Relaxed structures from a DFT study of Pd on Al's site at the antiphase boundary on (110) in RhAl (Pm-3m)

They can include metastable forms and reference structures, such as a clean host or a free molecule. Learned potentials proposed many of the starting structures, and made any amorphous part.

A guest at one site (Al65PdRh66), relaxed in r2SCAN:
132
Lattice="0 8.4251 0 -8.9361 0 0 -1.4894 0.828 23.3657" pbc="T T T"
Rh -8.933 1.667 0.917
Rh -5.954 1.668 0.918
Rh -2.976 1.668 0.917
Al -7.444 3.774 0.921
Al -4.465 3.774 0.92
Al -1.486 3.774 0.921
Rh -8.933 5.881 0.917
Rh -5.954 5.881 0.919
Rh -2.976 5.881 0.918
Al -7.444 7.986 0.923
Al -4.465 7.986 0.922
Al -1.486 7.986 0.923
Al -7.444 1.671 3.029
Al -4.465 1.671 3.028
Al -1.487 1.671 3.029
Rh -8.933 3.779 3.013
Rh -5.954 3.78 3.015
Rh -2.976 3.78 3.014
Al -7.445 5.885 3.032
Al -4.465 5.886 3.032
Al -1.486 5.885 3.032
Rh -8.933 7.989 3.018
Rh -5.954 7.991 3.018
Rh -2.977 7.991 3.018
Rh -8.934 1.674 5.105
Rh -5.952 1.675 5.109
Rh -2.98 1.676 5.11
Al -7.442 3.781 5.136
Al -4.465 3.78 5.138
Al -1.488 3.781 5.136
Rh -8.933 5.885 5.114
Rh -5.954 5.889 5.113
Rh -2.977 5.889 5.114
Al -7.443 7.991 5.145
Al -1.487 7.991 5.145
Al -4.465 7.993 5.152
Al -7.43 1.67 7.241
Al -1.499 1.67 7.242
Rh -8.933 3.779 7.178
Rh -5.95 3.776 7.194
Rh -2.98 3.776 7.194
Rh -8.933 7.988 7.199
Rh -5.958 7.99 7.208
Rh -2.972 7.991 7.209
Al -4.464 1.665 7.283
Al -7.445 5.884 7.271
Al -4.465 5.886 7.266
Al -1.485 5.884 7.271
Rh -8.933 1.7 9.195
Rh -5.978 1.597 9.307
Rh -2.95 1.597 9.31
Rh -8.933 5.81 9.299
Rh -5.943 5.812 9.294
Rh -2.985 5.812 9.294
Al -7.426 3.748 9.374
Al -4.466 3.71 9.385
Al -1.505 3.748 9.374
Al -7.467 7.939 9.427
Al -4.466 7.946 9.405
Al -1.464 7.937 9.427
Pd -8.935 0.413 11.444
Al -6.003 0.455 11.62
Al -2.926 0.454 11.622
Al -8.933 4.671 11.619
Al -5.932 4.664 11.614
Al -2.998 4.663 11.615
Rh -7.427 2.631 11.675
Rh -4.466 2.567 11.689
Rh -1.503 2.631 11.675
Rh -7.394 6.703 11.719
Rh -1.538 6.701 11.721
Rh -4.467 6.802 11.694
Al -8.934 2.461 13.693
Al -5.962 2.494 13.723
Al -2.968 2.494 13.723
Al -8.934 6.722 13.714
Al -5.948 6.702 13.741
Al -2.983 6.701 13.741
Rh -7.445 4.594 13.815
Rh -4.465 4.593 13.805
Rh -1.485 4.593 13.816
Rh -7.434 8.803 13.818
Rh -4.466 8.818 13.792
Rh -1.499 8.803 13.822
Al -5.96 8.802 15.848
Al -2.971 8.803 15.849
Rh -7.445 2.485 15.886
Rh -4.465 2.483 15.884
Rh -1.485 2.485 15.887
Al -8.933 4.586 15.854
Al -5.958 4.589 15.859
Al -2.972 4.588 15.86
Rh -7.446 6.686 15.896
Rh -4.465 6.695 15.886
Rh -1.484 6.686 15.896
Al -8.933 8.802 15.855
Al -8.933 2.482 17.963
Al -5.956 2.482 17.961
Al -2.974 2.482 17.961
Rh -7.444 4.586 17.988
Rh -4.465 4.589 17.982
Rh -1.486 4.586 17.988
Al -8.933 6.695 17.967
Al -5.956 6.696 17.965
Al -2.974 6.696 17.965
Rh -7.443 8.801 17.982
Rh -4.465 8.801 17.977
Rh -1.486 8.801 17.982
Rh -7.443 2.485 20.081
Rh -4.465 2.485 20.077
Rh -1.486 2.485 20.081
Al -8.933 4.592 20.076
Al -5.954 4.592 20.075
Al -2.976 4.592 20.075
Rh -7.444 6.699 20.081
Rh -4.465 6.699 20.079
Rh -1.486 6.699 20.081
Al -8.933 8.805 20.074
Al -5.954 8.805 20.073
Al -2.976 8.805 20.073
Al -8.933 2.49 22.181
Al -5.954 2.491 22.18
Al -2.976 2.49 22.18
Rh -7.444 4.597 22.182
Rh -4.465 4.597 22.181
Rh -1.486 4.597 22.182
Al -8.933 6.703 22.182
Al -5.954 6.703 22.181
Al -2.976 6.703 22.181
Rh -7.444 8.809 22.182
Rh -4.465 8.81 22.181
Rh -1.486 8.81 22.181

A guest at one site (Al65PdRh66), relaxed in r2SCAN:
132
Lattice="0 8.4251 0 -8.9361 0 0 -1.4894 0.828 23.3657" pbc="T T T"
Rh -8.933 1.668 0.919
Rh -5.954 1.667 0.919
Rh -2.975 1.667 0.919
Al -7.444 3.773 0.922
Al -4.465 3.773 0.922
Al -1.487 3.773 0.922
Rh -8.933 5.88 0.919
Rh -5.954 5.88 0.92
Rh -2.976 5.88 0.919
Al -7.443 7.986 0.923
Al -4.465 7.986 0.922
Al -1.487 7.985 0.922
Al -7.443 1.667 3.031
Al -4.466 1.667 3.031
Al -1.487 1.667 3.031
Rh -8.934 3.775 3.016
Rh -5.955 3.775 3.016
Rh -2.976 3.775 3.016
Al -7.444 5.881 3.032
Al -4.465 5.881 3.031
Al -1.486 5.881 3.032
Rh -8.933 7.988 3.015
Rh -5.955 7.988 3.017
Rh -2.976 7.987 3.017
Rh -8.934 1.667 5.111
Rh -5.955 1.667 5.111
Rh -2.977 1.667 5.111
Al -7.444 3.772 5.14
Al -4.466 3.772 5.137
Al -1.486 3.772 5.14
Rh -8.934 5.881 5.113
Rh -5.955 5.88 5.111
Rh -2.976 5.88 5.111
Al -7.445 7.984 5.142
Al -4.465 7.985 5.141
Al -1.486 7.984 5.142
Rh -8.934 3.762 7.194
Rh -5.953 3.762 7.192
Rh -2.978 3.762 7.192
Rh -8.933 7.974 7.2
Rh -5.954 7.976 7.196
Rh -2.976 7.976 7.196
Al -7.445 1.654 7.265
Al -4.466 1.656 7.269
Al -1.484 1.654 7.265
Al -7.444 5.868 7.27
Al -4.465 5.868 7.262
Al -1.485 5.869 7.269
Rh -8.934 1.579 9.299
Rh -5.964 1.579 9.3
Rh -2.965 1.58 9.3
Rh -8.932 5.782 9.305
Rh -5.947 5.795 9.293
Rh -2.98 5.795 9.293
Al -7.436 3.711 9.369
Al -4.467 3.697 9.384
Al -1.494 3.711 9.369
Al -7.451 7.915 9.392
Al -4.466 7.921 9.379
Al -1.48 7.915 9.393
Al -8.933 0.492 11.65
Al -5.954 0.46 11.605
Al -2.977 0.461 11.606
Rh -7.4 2.598 11.621
Rh -1.529 2.596 11.622
Al -8.933 4.663 11.628
Al -5.944 4.686 11.598
Al -2.986 4.684 11.599
Rh -4.468 2.585 11.7
Rh -7.444 6.798 11.67
Rh -4.466 6.802 11.681
Rh -1.489 6.798 11.67
Pd -8.933 2.502 13.73
Al -5.991 2.503 13.727
Al -2.941 2.503 13.726
Al -8.934 6.717 13.723
Al -5.949 6.716 13.726
Al -2.983 6.717 13.726
Rh -4.465 4.611 13.793
Rh -7.404 4.656 13.777
Rh -1.527 4.656 13.777
Rh -7.401 8.768 13.795
Rh -4.466 8.825 13.794
Rh -1.53 8.768 13.796
Al -8.934 4.565 15.816
Al -8.934 8.841 15.823
Rh -7.406 2.488 15.929
Rh -4.464 2.493 15.882
Rh -1.524 2.489 15.93
Al -5.957 4.602 15.856
Al -2.973 4.602 15.856
Rh -7.448 6.7 15.9
Rh -4.464 6.702 15.89
Rh -1.481 6.7 15.901
Al -5.952 8.807 15.859
Al -2.977 8.807 15.859
Al -8.933 2.49 17.965
Al -5.951 2.49 17.97
Al -2.978 2.49 17.969
Rh -7.445 4.601 17.992
Rh -4.465 4.599 17.984
Rh -1.484 4.602 17.993
Al -8.932 6.701 17.964
Al -5.96 6.702 17.968
Al -2.97 6.702 17.968
Rh -7.445 8.8 17.993
Rh -4.464 8.804 17.985
Rh -1.484 8.8 17.994
Rh -7.444 2.49 20.084
Rh -4.464 2.49 20.08
Rh -1.485 2.49 20.085
Al -8.932 4.597 20.076
Al -5.956 4.597 20.074
Al -2.974 4.597 20.074
Rh -7.444 6.703 20.089
Rh -4.465 6.703 20.082
Rh -1.486 6.702 20.09
Al -8.933 8.809 20.077
Al -5.956 8.809 20.075
Al -2.973 8.809 20.075
Al -8.932 2.493 22.183
Al -5.955 2.493 22.181
Al -2.975 2.493 22.182
Rh -7.444 4.598 22.185
Rh -4.465 4.598 22.182
Rh -1.486 4.598 22.185
Al -8.933 6.705 22.184
Al -5.954 6.705 22.182
Al -2.976 6.705 22.182
Rh -7.444 8.812 22.185
Rh -4.465 8.812 22.182
Rh -1.486 8.812 22.185

A guest at one site (Al65PdRh66), relaxed in r2SCAN:
132
Lattice="0 8.4251 0 -8.9361 0 0 -1.4894 0.828 23.3657" pbc="T T T"
Rh -8.933 1.666 0.923
Rh -5.955 1.666 0.923
Rh -2.976 1.666 0.92
Al -7.444 3.772 0.926
Al -4.465 3.772 0.924
Al -1.487 3.772 0.924
Rh -8.933 5.88 0.924
Rh -5.955 5.879 0.924
Rh -2.976 5.88 0.92
Al -7.443 7.985 0.925
Al -4.465 7.985 0.924
Al -1.486 7.985 0.924
Al -7.444 1.665 3.033
Al -4.466 1.665 3.033
Al -1.487 1.665 3.032
Rh -8.934 3.773 3.019
Rh -5.955 3.772 3.019
Rh -2.976 3.773 3.018
Al -7.444 5.878 3.033
Al -4.466 5.878 3.033
Al -1.487 5.878 3.032
Rh -8.934 7.986 3.018
Rh -5.955 7.985 3.019
Rh -2.976 7.985 3.019
Rh -8.934 1.664 5.112
Rh -5.956 1.663 5.113
Rh -2.977 1.663 5.113
Al -7.445 3.768 5.142
Al -4.466 3.768 5.142
Al -1.487 3.768 5.142
Rh -8.934 5.877 5.112
Rh -5.956 5.876 5.114
Rh -2.977 5.876 5.114
Al -7.444 7.981 5.142
Al -4.466 7.98 5.142
Al -1.487 7.981 5.142
Rh -8.934 3.758 7.196
Rh -5.955 3.757 7.196
Rh -2.977 3.756 7.197
Rh -8.934 7.971 7.196
Rh -5.955 7.97 7.198
Rh -2.977 7.97 7.197
Al -7.444 1.651 7.269
Al -4.466 1.65 7.267
Al -1.487 1.651 7.268
Al -7.445 5.863 7.267
Al -4.466 5.863 7.266
Al -1.486 5.863 7.267
Rh -8.934 1.574 9.298
Rh -5.952 1.575 9.299
Rh -2.977 1.574 9.299
Rh -8.934 5.788 9.296
Rh -5.953 5.786 9.295
Rh -2.976 5.786 9.295
Al -7.447 3.699 9.384
Al -4.466 3.698 9.382
Al -1.485 3.699 9.385
Al -7.443 7.911 9.384
Al -4.466 7.909 9.388
Al -1.487 7.91 9.385
Al -8.933 0.46 11.598
Al -5.955 0.462 11.609
Al -2.975 0.462 11.609
Al -8.933 4.677 11.608
Al -5.96 4.675 11.601
Al -2.97 4.674 11.602
Rh -7.449 2.591 11.674
Rh -4.466 2.585 11.681
Rh -1.481 2.591 11.675
Rh -7.446 6.789 11.673
Rh -4.465 6.794 11.685
Rh -1.485 6.789 11.674
Al -8.933 2.488 13.745
Al -5.953 2.515 13.716
Al -2.978 2.514 13.716
Al -5.956 6.722 13.719
Al -2.975 6.722 13.72
Al -8.933 6.754 13.747
Rh -7.409 8.835 13.727
Rh -1.521 8.834 13.73
Rh -7.446 4.618 13.765
Rh -4.465 4.617 13.78
Rh -1.485 4.618 13.766
Rh -4.466 8.828 13.798
Al -8.933 4.605 15.847
Al -5.947 4.605 15.849
Al -2.982 4.605 15.849
Rh -4.464 2.494 15.879
Rh -7.401 2.556 15.869
Rh -1.528 2.556 15.87
Rh -7.402 6.65 15.874
Rh -4.464 6.711 15.88
Rh -1.527 6.651 15.875
Pd -8.932 8.818 15.884
Al -6.002 8.817 15.853
Al -2.928 8.817 15.853
Al -8.932 2.456 17.923
Al -8.933 6.741 17.928
Al -5.955 2.496 17.964
Al -2.973 2.496 17.965
Rh -7.448 4.598 18
Rh -4.464 4.598 17.989
Rh -1.48 4.598 18.001
Al -5.953 6.702 17.966
Al -2.975 6.702 17.966
Rh -7.398 8.808 18.049
Rh -4.463 8.812 17.976
Rh -1.53 8.809 18.051
Rh -7.445 2.501 20.093
Rh -4.464 2.497 20.084
Rh -1.483 2.501 20.094
Al -8.932 4.599 20.074
Al -5.96 4.599 20.078
Al -2.969 4.599 20.078
Rh -7.445 6.696 20.095
Rh -4.464 6.7 20.084
Rh -1.484 6.696 20.096
Al -8.932 8.811 20.084
Al -5.948 8.812 20.082
Al -2.981 8.812 20.082
Al -8.933 2.494 22.184
Al -5.956 2.494 22.181
Al -2.974 2.494 22.182
Rh -7.444 4.6 22.193
Rh -4.465 4.6 22.186
Rh -1.486 4.6 22.194
Al -8.932 6.705 22.184
Al -5.956 6.705 22.182
Al -2.974 6.705 22.182
Rh -7.443 8.812 22.19
Rh -4.464 8.812 22.184
Rh -1.486 8.812 22.191

A guest at one site (Al65PdRh66), relaxed in r2SCAN:
132
Lattice="0 8.4251 0 -8.9361 0 0 -1.4894 0.828 23.3657" pbc="T T T"
Rh -8.931 1.675 0.936
Rh -5.956 1.674 0.935
Rh -2.976 1.67 0.925
Al -7.444 3.772 0.924
Al -4.471 3.772 0.928
Al -1.481 3.772 0.928
Rh -8.931 5.87 0.936
Rh -5.957 5.871 0.935
Rh -2.976 5.875 0.925
Al -7.444 7.985 0.933
Al -4.461 7.985 0.928
Al -1.491 7.985 0.928
Al -7.444 1.665 3.036
Al -4.468 1.665 3.034
Al -1.485 1.665 3.035
Rh -8.934 3.772 3.031
Rh -5.955 3.772 3.03
Rh -2.977 3.772 3.023
Al -7.444 5.876 3.037
Al -4.468 5.877 3.034
Al -1.485 5.877 3.035
Rh -8.934 7.984 3.027
Rh -5.955 7.984 3.027
Rh -2.976 7.984 3.02
Rh -8.934 1.662 5.12
Rh -5.956 1.662 5.12
Rh -2.977 1.662 5.116
Al -7.444 3.767 5.147
Al -4.466 3.767 5.145
Al -1.488 3.767 5.145
Rh -8.934 5.875 5.12
Rh -5.955 5.875 5.12
Rh -2.977 5.876 5.116
Al -7.444 7.979 5.146
Al -4.466 7.979 5.145
Al -1.487 7.979 5.145
Rh -8.934 3.756 7.201
Rh -5.955 3.756 7.202
Rh -2.977 3.756 7.201
Rh -8.934 7.969 7.201
Rh -5.955 7.969 7.202
Rh -2.976 7.968 7.201
Al -7.444 1.649 7.272
Al -4.465 1.649 7.271
Al -1.487 1.649 7.27
Al -7.443 5.862 7.272
Al -4.465 5.861 7.271
Al -1.487 5.862 7.271
Rh -8.934 1.575 9.3
Rh -5.953 1.575 9.302
Rh -2.975 1.574 9.302
Rh -8.934 5.787 9.3
Rh -5.953 5.787 9.303
Rh -2.976 5.786 9.302
Al -7.445 3.697 9.386
Al -4.466 3.696 9.388
Al -1.487 3.697 9.386
Al -7.444 7.91 9.386
Al -4.466 7.909 9.387
Al -1.486 7.91 9.387
Al -8.933 0.463 11.603
Al -5.954 0.462 11.605
Al -2.976 0.462 11.606
Al -8.933 4.675 11.604
Al -5.954 4.675 11.606
Al -2.976 4.675 11.607
Rh -7.444 2.584 11.685
Rh -4.467 2.583 11.69
Rh -1.487 2.584 11.685
Rh -7.444 6.798 11.686
Rh -4.466 6.797 11.69
Rh -1.486 6.797 11.685
Al -8.934 2.511 13.72
Al -5.957 2.511 13.722
Al -2.973 2.511 13.722
Al -8.933 6.723 13.72
Al -5.957 6.723 13.722
Al -2.973 6.723 13.722
Rh -7.444 4.617 13.78
Rh -4.464 4.616 13.789
Rh -1.485 4.616 13.781
Rh -7.443 8.829 13.784
Rh -4.465 8.828 13.792
Rh -1.487 8.829 13.784
Al -8.933 4.606 15.849
Al -5.96 4.606 15.845
Al -2.969 4.606 15.845
Al -8.933 8.819 15.842
Al -5.951 8.819 15.847
Al -2.978 8.819 15.847
Rh -7.446 2.506 15.862
Rh -4.464 2.502 15.873
Rh -1.483 2.506 15.863
Rh -7.445 6.703 15.862
Rh -4.464 6.706 15.873
Rh -1.483 6.703 15.863
Rh -7.4 8.813 17.907
Rh -1.528 8.813 17.909
Al -8.932 2.461 17.993
Al -5.954 2.498 17.956
Al -2.975 2.498 17.956
Rh -7.447 4.602 17.951
Rh -4.465 4.601 17.966
Rh -1.482 4.601 17.952
Al -8.932 6.744 17.993
Al -5.954 6.706 17.957
Al -2.975 6.706 17.957
Rh -4.465 8.813 17.983
Rh -4.465 2.491 20.077
Rh -7.4 2.559 20.075
Rh -1.529 2.559 20.076
Al -8.933 4.6 20.072
Al -5.946 4.601 20.072
Al -2.983 4.601 20.072
Rh -7.401 6.642 20.076
Rh -1.529 6.641 20.076
Rh -4.465 6.709 20.077
Pd -8.933 8.814 20.078
Al -6.008 8.813 20.073
Al -2.921 8.813 20.074
Al -8.933 2.456 22.145
Al -8.933 6.743 22.146
Al -5.955 2.496 22.184
Al -2.974 2.496 22.184
Rh -7.448 4.6 22.206
Rh -4.464 4.6 22.192
Rh -1.481 4.6 22.207
Al -5.954 6.704 22.184
Al -2.975 6.704 22.185
Rh -4.464 8.813 22.175
Rh -7.4 8.812 22.251
Rh -1.53 8.812 22.254

A guest at one site (Al65PdRh66), relaxed in r2SCAN:
132
Lattice="0 8.4251 0 -8.9361 0 0 -1.4894 0.828 23.3657" pbc="T T T"
Rh -2.975 1.666 0.913
Al -7.444 3.735 0.889
Al -4.466 3.774 0.926
Al -1.486 3.774 0.927
Rh -8.929 5.878 0.945
Rh -5.959 5.879 0.944
Rh -2.976 5.879 0.93
Al -7.444 8.021 0.889
Al -4.465 7.982 0.927
Al -1.486 7.982 0.927
Rh -8.976 1.666 0.991
Rh -5.912 1.666 0.988
Al -7.444 1.665 3.044
Al -4.462 1.665 3.038
Al -1.491 1.664 3.038
Rh -8.932 3.78 3.035
Rh -5.957 3.78 3.034
Rh -2.976 3.776 3.024
Al -7.444 5.877 3.035
Al -4.472 5.877 3.039
Al -1.481 5.877 3.039
Rh -8.932 7.976 3.035
Rh -5.957 7.976 3.034
Rh -2.976 7.98 3.024
Rh -8.935 1.662 5.125
Rh -5.955 1.662 5.124
Rh -2.977 1.663 5.117
Al -7.444 3.768 5.147
Al -4.468 3.767 5.145
Al -1.485 3.767 5.145
Rh -8.934 5.875 5.128
Rh -5.956 5.875 5.128
Rh -2.977 5.875 5.12
Al -7.444 7.979 5.147
Al -4.468 7.979 5.145
Al -1.485 7.979 5.145
Rh -8.934 3.756 7.206
Rh -5.955 3.756 7.206
Rh -2.976 3.756 7.202
Rh -8.934 7.97 7.206
Rh -5.955 7.97 7.206
Rh -2.976 7.97 7.202
Al -7.444 1.65 7.274
Al -4.465 1.649 7.273
Al -1.487 1.649 7.273
Al -7.444 5.862 7.275
Al -4.465 5.862 7.273
Al -1.487 5.862 7.273
Rh -8.933 1.575 9.304
Rh -5.954 1.575 9.306
Rh -2.975 1.575 9.305
Rh -8.933 5.788 9.305
Rh -5.954 5.788 9.306
Rh -2.975 5.788 9.304
Al -7.444 3.697 9.389
Al -4.465 3.698 9.387
Al -1.487 3.698 9.388
Al -7.444 7.91 9.389
Al -4.465 7.91 9.388
Al -1.487 7.91 9.387
Al -8.933 0.463 11.606
Al -5.954 0.462 11.607
Al -2.975 0.462 11.607
Al -8.933 4.675 11.606
Al -5.954 4.675 11.607
Al -2.975 4.675 11.607
Rh -7.443 2.585 11.69
Rh -4.466 2.585 11.689
Rh -1.487 2.585 11.689
Rh -7.444 6.797 11.69
Rh -4.466 6.797 11.69
Rh -1.487 6.797 11.689
Al -8.933 2.51 13.72
Al -5.954 2.51 13.722
Al -2.975 2.51 13.721
Al -8.933 6.723 13.72
Al -5.954 6.723 13.722
Al -2.975 6.723 13.721
Rh -7.443 4.615 13.788
Rh -4.464 4.615 13.792
Rh -1.486 4.615 13.788
Rh -7.443 8.829 13.789
Rh -4.464 8.829 13.792
Rh -1.486 8.829 13.788
Al -8.933 4.606 15.847
Al -5.956 4.606 15.849
Al -2.973 4.606 15.85
Al -8.933 8.817 15.847
Al -5.956 8.818 15.849
Al -2.973 8.818 15.849
Rh -7.442 2.498 15.87
Rh -4.464 2.497 15.877
Rh -1.486 2.498 15.87
Rh -7.443 6.71 15.866
Rh -4.464 6.71 15.874
Rh -1.485 6.71 15.866
Al -8.933 2.495 17.951
Al -5.95 2.495 17.956
Al -2.979 2.495 17.956
Rh -7.445 4.609 17.959
Rh -4.464 4.605 17.97
Rh -1.484 4.609 17.96
Al -8.933 6.708 17.959
Al -5.96 6.708 17.955
Al -2.969 6.708 17.955
Rh -7.445 8.805 17.959
Rh -4.464 8.809 17.97
Rh -1.484 8.805 17.96
Rh -7.401 2.494 20.003
Rh -1.529 2.494 20.006
Rh -7.448 6.707 20.05
Rh -4.465 2.494 20.082
Al -8.933 4.564 20.106
Al -5.955 4.603 20.068
Al -2.975 4.603 20.068
Rh -4.465 6.706 20.064
Rh -1.482 6.706 20.05
Al -8.933 8.85 20.106
Al -5.955 8.811 20.068
Al -2.975 8.811 20.068
Pd -8.933 2.494 22.18
Al -6.01 2.494 22.18
Al -2.92 2.494 22.181
Rh -4.465 4.596 22.18
Rh -7.401 4.667 22.18
Rh -1.529 4.667 22.18
Al -8.933 6.706 22.18
Al -5.946 6.706 22.18
Al -2.985 6.706 22.18
Rh -7.401 8.746 22.18
Rh -1.529 8.746 22.181
Rh -4.465 8.817 22.18
